Relaxed structures from a DFT study of interstitial F in amorphous In-Ga-Zn oxide (In:Ga:Zn = 1:3:6)

They can include metastable forms and reference structures, such as a clean host or a free molecule. Learned potentials proposed many of the starting structures, and made any amorphous part.

A periodic cell (FGa21In7O84Zn42, charge -1), relaxed in r2SCAN:
155
Lattice="12.4726 0 0 0 12.4726 0 0 0 12.4726" pbc="T T T"
O 7.082 8.615 0.044
Zn 1.951 2.021 0.12
O 11.958 5.656 0.116
O 2.717 5.843 0.13
O 5.939 6.024 0.092
O 5.75 11.49 0.198
Ga 2.514 9.28 0.317
Zn 9.562 11.889 0.339
O 8.156 0.813 0.534
Ga 10.058 6.259 0.529
Zn 12.176 8.803 0.682
Ga 8.853 8.939 0.694
O 11.765 10.739 0.673
O 3.586 0.915 0.806
O 11.054 2.494 0.987
O 7.454 3.76 1.302
O 4.754 3.67 1.467
Zn 12.038 0.774 1.553
In 9.047 2.51 1.565
O 1.582 3.305 1.598
Zn 3.034 4.684 1.591
Zn 6.925 12.281 1.639
Zn 6.595 7.298 1.672
O 8.635 7.262 1.69
In 12.1 4.339 1.78
O 10.076 4.966 1.87
Zn 2.232 11.547 1.877
O 1.859 9.506 2.01
O 9.142 10.211 1.981
Ga 4.45 1.943 2.064
O 10.358 0.048 2.158
Ga 10.978 10.591 2.389
Ga 6.211 4.305 2.514
O 11.466 8.764 2.454
O 6.057 1.303 2.606
O 1.061 0.362 2.663
O 5.22 8.405 2.653
O 0.568 6.18 2.821
O 6.684 10.998 3.002
O 6.424 5.976 3.169
Zn 9.042 6.004 3.195
O 3.52 5.208 3.409
Ga 5.17 10.071 3.357
O 3.585 11.045 3.404
In 1.274 2.222 3.544
O 3.432 1.948 3.635
O 8.607 1.856 3.635
Ga 12.069 7.539 3.591
Zn 8.184 9.959 3.644
O 12.013 3.421 3.669
Zn 4.734 6.875 3.776
Zn 2.318 9.027 3.754
Zn 1.976 6.059 4.14
O 11.163 11.024 4.155
In 9.868 0.189 4.251
Ga 6.761 1.854 4.297
O 5.966 3.567 4.259
O 10.687 6.633 4.419
Zn 3.835 0.171 4.478
Zn 3.989 3.648 4.498
O 8.624 4.71 4.566
O 3.133 7.623 4.748
O 8.03 8.369 4.667
Zn 11.594 4.923 4.831
O 0.623 8.507 4.87
Zn 9.37 2.99 5.238
O 8.446 11.36 5.23
O 5.59 0.74 5.292
O 5.543 9.986 5.268
Zn 12.048 10.032 5.483
O 1.236 2.052 5.587
In 6.965 5.275 5.561
Zn 9.585 7.652 5.627
O 0.794 5.602 5.703
O 5.689 6.966 5.736
Zn 6.642 11.65 5.752
O 10.512 1.186 5.919
Ga 6.616 8.56 5.861
F 7.656 2.242 5.991
O 3.434 4.106 6.22
O 10.741 3.953 6.317
O 3.217 12.125 6.333
Zn 12.007 2.508 6.428
Zn 1.392 0.382 6.511
O 10.528 9.148 6.47
Zn 3.921 7.234 6.564
Zn 0.996 7.451 6.575
Zn 4.212 10.516 6.739
Zn 8.983 10.372 6.794
O 0.298 11.232 6.83
Ga 1.873 4.694 6.926
O 8.671 6.507 6.979
Zn 4.729 0.783 7.133
O 6.397 4.594 7.387
O 7.553 9.122 7.368
Zn 11.146 12.463 7.398
Zn 4.738 3.752 7.549
Zn 9.792 5.072 7.502
O 4.38 8.841 7.545
O 2.501 6.404 7.553
O 5.751 11.633 7.622
O 0.031 1.283 7.864
O 0.353 8.56 8.005
Ga 11.109 9.328 8.271
O 10.086 11.094 8.305
O 4.34 2.07 8.373
O 1.162 3.914 8.393
Ga 8.232 7.7 8.379
Zn 1.171 10.599 8.419
O 9.823 8.269 9.119
Zn 6.234 5.279 9.196
O 10.273 4.783 9.276
Zn 2.86 5.754 9.432
Ga 4.225 8.799 9.36
Ga 6.013 11.591 9.438
In 1.138 1.945 9.463
O 7.03 7.011 9.529
O 4.38 4.473 9.574
Zn 12.203 4.704 9.615
O 2.543 9.67 9.558
O 1.27 12.185 9.693
Zn 1.001 8.287 9.894
O 7.513 0.004 9.978
Zn 9.252 11.632 10.046
Ga 4.346 2.676 10.113
O 1.005 6.22 10.129
O 4.026 7.168 10.074
O 11.977 9.819 10.084
O 5.613 9.868 10.122
O 4.486 12.366 10.259
O 7.206 4.066 10.393
Zn 2.867 11.408 10.495
O 12.209 3.016 10.577
Ga 9.031 4.343 10.564
O 2.699 2.296 10.816
Zn 10.288 9.027 10.817
O 10.593 0.183 11.126
Zn 7.673 1.573 11.17
O 9.328 2.69 11.344
In 0.033 11.561 11.35
O 5.627 2.103 11.431
Zn 7.311 6.867 11.419
Ga 11.107 1.982 11.59
O 8.962 5.849 11.613
O 9.093 10.329 11.653
Ga 4.837 0.467 11.976
Ga 1.075 6.301 11.995
Zn 4.294 6.799 11.95
O 1.157 8.21 12.014
Ga 5.734 9.77 12.005
O 0.362 0.983 12.238
Zn 6.354 4.086 12.176
O 2.151 11.033 12.284
O 4.202 8.79 12.37
O 10.428 8.059 12.461

A periodic cell (FGa21In7O84Zn42, charge -1), relaxed in HSE06:
155
Lattice="12.4726 0 0 0 12.4726 0 0 0 12.4726" pbc="T T T"
O 10.447 8.07 0.001
O 7.087 8.632 0.023
Zn 1.951 2.02 0.098
O 11.988 5.645 0.102
O 2.731 5.857 0.144
O 5.957 6.033 0.091
O 5.732 11.49 0.179
Ga 2.513 9.282 0.31
Zn 9.565 11.869 0.338
O 8.138 0.775 0.515
Ga 10.09 6.277 0.525
Zn 12.191 8.826 0.714
Ga 8.853 8.943 0.688
O 11.759 10.766 0.698
O 3.602 0.947 0.781
O 10.997 2.512 0.982
O 7.494 3.733 1.324
O 4.777 3.676 1.478
Zn 12.008 0.791 1.556
In 9.013 2.394 1.589
O 1.581 3.307 1.584
Zn 3.044 4.677 1.592
Zn 6.885 12.26 1.629
Zn 6.599 7.295 1.67
O 8.62 7.291 1.683
In 12.102 4.348 1.772
O 10.14 5.064 1.9
Zn 2.175 11.516 1.891
O 1.849 9.49 2.001
O 9.14 10.223 1.972
Ga 4.457 1.951 2.055
O 10.326 0.079 2.182
Ga 10.963 10.599 2.402
Ga 6.239 4.29 2.52
O 11.461 8.782 2.478
O 1.045 0.371 2.65
O 6.059 1.302 2.598
O 5.217 8.395 2.651
O 0.569 6.2 2.826
O 6.663 10.979 2.997
O 6.422 5.961 3.168
Zn 9.054 6.031 3.199
O 3.51 5.199 3.418
Ga 5.16 10.049 3.365
O 3.565 11.007 3.426
In 1.282 2.221 3.52
O 3.433 1.941 3.617
O 12.046 3.434 3.647
Ga 12.068 7.546 3.599
Zn 8.176 9.96 3.635
O 8.592 1.837 3.658
Zn 4.728 6.863 3.763
Zn 2.313 9.048 3.764
Zn 1.973 6.072 4.139
O 11.173 11.047 4.155
In 9.861 0.183 4.277
Ga 6.747 1.844 4.298
O 5.967 3.555 4.258
O 10.7 6.644 4.441
Zn 3.823 0.163 4.472
Zn 3.989 3.645 4.497
O 8.611 4.725 4.567
O 3.135 7.628 4.737
O 8.044 8.366 4.659
Zn 11.608 4.924 4.82
O 0.625 8.517 4.874
Zn 9.342 3 5.248
O 8.443 11.351 5.229
O 5.589 0.723 5.276
O 5.552 9.968 5.268
O 1.206 2.004 5.542
Zn 12.044 10.039 5.488
In 6.959 5.279 5.55
Zn 9.589 7.652 5.641
O 0.801 5.602 5.71
O 5.698 6.968 5.725
Zn 6.637 11.64 5.745
Ga 6.636 8.549 5.845
O 10.49 1.173 5.935
F 7.642 2.234 6
O 3.406 4.031 6.23
O 10.742 3.944 6.294
O 3.221 12.128 6.33
Zn 11.998 2.482 6.401
Zn 1.387 0.364 6.503
Zn 3.925 7.26 6.548
O 10.526 9.158 6.471
Zn 0.992 7.448 6.582
Zn 4.229 10.519 6.736
Zn 8.978 10.368 6.803
Ga 1.878 4.696 6.929
O 0.291 11.223 6.853
O 8.697 6.508 6.994
Zn 4.731 0.772 7.124
O 6.391 4.62 7.368
O 7.557 9.103 7.359
Zn 11.15 12.467 7.415
Zn 4.742 3.76 7.547
Zn 9.814 5.061 7.5
O 2.519 6.394 7.537
O 4.337 8.849 7.555
O 5.756 11.623 7.618
O 0.047 1.284 7.857
O 0.331 8.542 8.016
Ga 11.101 9.324 8.266
O 10.084 11.091 8.308
O 4.461 2.064 8.382
O 1.154 3.918 8.388
Ga 8.24 7.695 8.382
Zn 1.119 10.607 8.475
O 9.822 8.281 9.123
Zn 6.249 5.275 9.188
O 10.281 4.8 9.279
Zn 2.873 5.767 9.424
Ga 4.204 8.808 9.366
Ga 6 11.591 9.433
In 1.117 1.959 9.46
O 7.051 7.005 9.533
O 4.382 4.472 9.557
Zn 12.211 4.709 9.63
O 2.529 9.676 9.575
O 1.248 12.205 9.722
Zn 0.999 8.284 9.901
Zn 9.249 11.625 10.05
O 7.506 12.459 9.966
Ga 4.354 2.681 10.101
O 1.023 6.225 10.138
O 4.024 7.181 10.083
O 11.99 9.842 10.082
O 5.595 9.873 10.116
O 4.476 12.357 10.257
O 7.219 4.09 10.404
Zn 2.848 11.417 10.505
O 12.198 3.008 10.576
Ga 9.044 4.346 10.563
O 2.698 2.296 10.781
Zn 10.315 9.021 10.821
O 10.591 0.179 11.139
Zn 7.669 1.567 11.137
O 9.322 2.668 11.281
O 5.633 2.104 11.416
Zn 7.338 6.868 11.423
In 0.023 11.58 11.369
Ga 11.087 1.986 11.59
O 8.989 5.842 11.626
O 9.11 10.315 11.645
Ga 4.84 0.478 11.959
Ga 1.097 6.307 12
Zn 4.306 6.806 11.956
O 1.152 8.213 12.026
Ga 5.731 9.77 11.993
Zn 6.397 4.101 12.193
O 0.34 0.999 12.252
O 2.134 11.034 12.295
O 4.2 8.802 12.374
